Relaxed structures from a DFT study of one impact of a neutral 25 eV Ar atom on bare monoclinic HfO2(-111); incident along the normal, on a line that passes 0.80 Å from O 1.2 Å below the top and 1.59 Å from Hf 1.2 Å below the top

They can include metastable forms, forms that only their symmetry keeps from distorting, and reference structures, such as a clean host or a free molecule. Many lattices were held, and may come from another functional. Learned potentials proposed many of the starting structures, and made any amorphous part.

A slab after an impact (48 Hf and 96 O atoms), relaxed in r2SCAN with the first 27 atoms held:
144
Lattice="11.8704 0 0 -4.9449 11.0328 0 0 0 26" pbc="T T F"
O 7.925 3.174 2
O 2.319 6.852 2
O -3.286 10.529 2
O 10.59 0.416 2.448
O 4.985 4.093 2.448
O -0.62 7.771 2.448
O 4.385 0.5 2.553
O -1.22 4.177 2.553
O 5.045 7.855 2.553
O 8.164 0.628 2.949
Hf 9.442 2.306 2.904
O 2.559 4.306 2.949
Hf 3.837 5.984 2.904
O -3.046 7.983 2.949
Hf -1.768 9.662 2.904
O 1.771 1.988 3.136
O 8.036 5.665 3.136
O 2.431 9.343 3.136
Hf 3.791 2.556 3.16
Hf -1.815 6.234 3.16
Hf 4.451 9.911 3.16
Hf 6.25 0.095 3.445
Hf 0.579 0.316 3.425
Hf 0.645 3.773 3.445
Hf 6.844 3.994 3.425
Hf 6.911 7.45 3.445
Hf 1.239 7.671 3.425
O 5.828 2.098 3.939
O 0.223 5.776 3.945
O 6.489 9.452 3.943
O -0.574 2.205 4.164
O 5.69 5.881 4.152
O 0.089 9.558 4.151
O 8.526 3.047 4.504
O 2.903 6.713 4.502
O -2.695 10.401 4.504
O 3.734 2.929 5.124
O -1.868 6.594 5.132
O 4.404 10.289 5.122
O 6.643 0.169 5.499
O 1.04 3.849 5.507
O 7.308 7.525 5.502
O 0.235 0.267 5.735
O 6.501 3.957 5.716
O 0.9 7.631 5.738
Hf 5.477 2.027 6.047
Hf -0.126 5.711 6.061
O 4.866 7.768 6.146
Hf 6.157 9.376 6.065
O 4.207 0.415 6.185
O -1.385 4.092 6.209
Hf -0.268 2.249 6.288
Hf 5.992 5.931 6.274
Hf 0.383 9.613 6.273
Hf 8.537 3.512 6.487
Hf 2.933 7.182 6.486
Hf -2.687 10.841 6.514
O -1.538 9.03 6.611
Hf 8.395 0.102 6.749
O 9.68 1.679 6.666
O 4.064 5.358 6.658
Hf 2.776 3.778 6.768
Hf -2.823 7.468 6.777
O 1.786 1.826 7.07
O 8.056 5.51 7.052
O 2.449 9.188 7.059
O 7.238 1.941 7.259
O 1.621 5.614 7.294
O -3.977 9.268 7.313
O 4.436 2.807 7.617
O 5.088 10.134 7.628
O -1.132 6.512 7.654
O -0.186 2.743 8.328
O 6.08 6.47 8.286
O 0.466 10.106 8.301
O 8.898 3.625 8.676
O 3.264 7.296 8.678
O -2.325 10.957 8.678
O 8.069 0.069 8.89
O 2.456 3.725 8.907
O -3.123 7.385 8.896
O 0.147 0.17 9.2
Hf 1.456 1.713 9.206
O 6.433 3.872 9.19
Hf 7.728 5.453 9.189
Hf 2.118 9.128 9.179
Hf 7.577 2.074 9.434
O 0.834 7.557 9.352
Hf 1.972 5.733 9.474
Hf 4.521 3.316 9.621
Hf -3.643 9.351 9.625
Hf 5.176 10.676 9.629
Hf -1.109 6.984 9.674
O 5.654 1.485 9.763
O 0.037 5.157 9.845
Hf -0.573 10.907 9.845
Hf -1.22 3.526 9.865
Hf 5.027 7.196 9.855
O 6.286 8.825 9.86
O 9.609 1.633 10.226
O 4.009 5.296 10.207
O -1.5 8.998 10.178
O 3.226 1.725 10.42
O 3.864 9.094 10.418
O -2.394 5.369 10.457
O 0.541 2.593 10.844
O 6.669 6.145 10.775
O 1.201 10.008 10.811
O -3.426 10.484 11.329
O 7.606 2.655 11.411
O 2.052 6.261 11.459
O -3.508 7.973 11.596
O 4.817 3.366 11.742
O 5.512 10.769 11.752
O -0.863 7.078 11.886
O -1.507 3.484 11.995
O 4.746 7.209 11.992
O -0.843 10.863 11.999
Hf -1.887 9.04 12.379
Hf 9.315 1.643 12.478
Hf 3.59 1.821 12.466
Hf 3.828 5.296 12.483
Hf -1.825 5.429 12.497
Hf 4.304 9.206 12.459
Hf 6.905 6.985 12.616
Hf 0.547 3.04 12.794
O 2.54 3.652 12.761
Hf 1.163 10.363 12.758
O 3.161 11.03 12.804
Hf 6.565 3.193 13.032
O 2.417 8.674 13.031
Hf -4.501 10.717 12.973
Hf 1.186 6.96 13.084
O 1.77 1.356 13.24
O 5.784 5.121 13.332
O 5.477 1.472 13.411
O 0.018 5.071 13.4
O 8.428 5.923 13.425
O -0.021 8.84 13.45
O 6.152 8.873 13.376
O 11.165 1.497 13.456
O -3.054 9.634 13.824
O 8.271 2.654 13.853
O 2.744 6.119 13.935
